Relaxed crystal structures

Bi2IrO6 (P42/mnm), relaxed in r2SCAN:
{"group": "P4_2/mnm", "cell": {"a": 5.003, "c": 10.126}, "sites": [["Bi", "4e", 0, 0, 0.3322], ["Ir", "2a", 0, 0, 0], ["O", "4f", 0.2708, 0.2708, 0], ["O", "8j", 0.3192, 0.3192, 0.3508]]}

Pb2OsO6 (P42/mnm), relaxed in r2SCAN:
{"group": "P4_2/mnm", "cell": {"a": 5.142, "c": 10.291}, "sites": [["Pb", "4e", 0, 0, 0.3307], ["Os", "2a", 0, 0, 0], ["O", "4f", 0.2516, 0.2516, 0], ["O", "8j", 0.3233, 0.3233, 0.3652]]}

Tl2OsO6 (P42/mnm), relaxed in r2SCAN:
{"group": "P4_2/mnm", "cell": {"a": 4.863, "c": 10.237}, "sites": [["Tl", "4e", 0, 0, 0.3304], ["Os", "2a", 0, 0, 0], ["O", "4f", 0.2642, 0.2642, 0], ["O", "8j", 0.3172, 0.3172, 0.3556]]}

Tl2WO6 (P42/mnm), relaxed in r2SCAN:
{"group": "P4_2/mnm", "cell": {"a": 4.919, "c": 9.938}, "sites": [["Tl", "4e", 0, 0, 0.3364], ["W", "2a", 0, 0, 0], ["O", "4f", 0.2758, 0.2758, 0], ["O", "8j", 0.3151, 0.3151, 0.3558]]}

Pb2RuO6 (P42/mnm), relaxed in r2SCAN:
{"group": "P4_2/mnm", "cell": {"a": 4.85, "c": 9.956}, "sites": [["Pb", "4e", 0, 0, 0.3341], ["Ru", "2a", 0, 0, 0], ["O", "4f", 0.2878, 0.2878, 0], ["O", "8j", 0.3171, 0.3171, 0.3474]]}

Cd2OsO6 (P42/mnm), relaxed in r2SCAN:
{"group": "P4_2/mnm", "cell": {"a": 4.895, "c": 9.804}, "sites": [["Cd", "4e", 0, 0, 0.3374], ["Os", "2a", 0, 0, 0], ["O", "4f", 0.2657, 0.2657, 0], ["O", "8j", 0.3164, 0.3164, 0.3627]]}

Tl2RuO6 (P42/mnm), relaxed in r2SCAN:
{"group": "P4_2/mnm", "cell": {"a": 4.816, "c": 10.273}, "sites": [["Tl", "4e", 0, 0, 0.3297], ["Ru", "2a", 0, 0, 0], ["O", "4f", 0.2633, 0.2633, 0], ["O", "8j", 0.3138, 0.3138, 0.3537]]}

Tl2ReO6 (P42/mnm), relaxed in r2SCAN:
{"group": "P4_2/mnm", "cell": {"a": 4.888, "c": 10.096}, "sites": [["Tl", "4e", 0, 0, 0.3344], ["Re", "2a", 0, 0, 0], ["O", "4f", 0.2693, 0.2693, 0], ["O", "8j", 0.3176, 0.3176, 0.3561]]}

Tl2OsO6 (P42/mnm), relaxed in PBE0:
{"group": "P4_2/mnm", "cell": {"a": 4.806, "c": 10.264}, "sites": [["Tl", "4e", 0, 0, 0.3284], ["Os", "2a", 0, 0, 0], ["O", "4f", 0.2617, 0.2617, 0], ["O", "8j", 0.3145, 0.3145, 0.3535]]}

HfPo2O6 (P42/mnm), relaxed in r2SCAN:
{"group": "P4_2/mnm", "cell": {"a": 5.044, "c": 10.288}, "sites": [["Po", "4e", 0, 0, 0.3341], ["Hf", "2a", 0, 0, 0], ["O", "4f", 0.2956, 0.2956, 0], ["O", "8j", 0.311, 0.311, 0.3443]]}

LiMo2O6 (P42/mnm), relaxed in r2SCAN:
{"group": "P4_2/mnm", "cell": {"a": 4.743, "c": 8.831}, "sites": [["Mo", "4e", 0, 0, 0.3271], ["Li", "2a", 0, 0, 0], ["O", "4f", 0.3194, 0.3194, 0], ["O", "8j", 0.2914, 0.2914, 0.3139]]}

Ag2OsO6 (P42/mnm), relaxed in PBEsol:
{"group": "P4_2/mnm", "cell": {"a": 4.68, "c": 9.779}, "sites": [["Ag", "4e", 0, 0, 0.3375], ["Os", "2a", 0, 0, 0], ["O", "4f", 0.276, 0.276, 0], ["O", "8j", 0.3124, 0.3124, 0.3519]]}

NaSr2(O2)3 (P42/mnm), relaxed in r2SCAN:
{"group": "P4_2/mnm", "cell": {"a": 4.285, "c": 14.46}, "sites": [["Sr", "4e", 0, 0, 0.3316], ["Na", "2a", 0, 0, 0], ["O", "4f", 0.3876, 0.3876, 0], ["O", "8j", 0.3815, 0.3815, 0.3367]]}

Bi2OsO6 (P42/mnm), relaxed in r2SCAN:
{"group": "P4_2/mnm", "cell": {"a": 5.149, "c": 10.103}, "sites": [["Bi", "4e", 0, 0, 0.3274], ["Os", "2a", 0, 0, 0], ["O", "4f", 0.2456, 0.2456, 0], ["O", "8j", 0.3221, 0.3221, 0.3478]]}
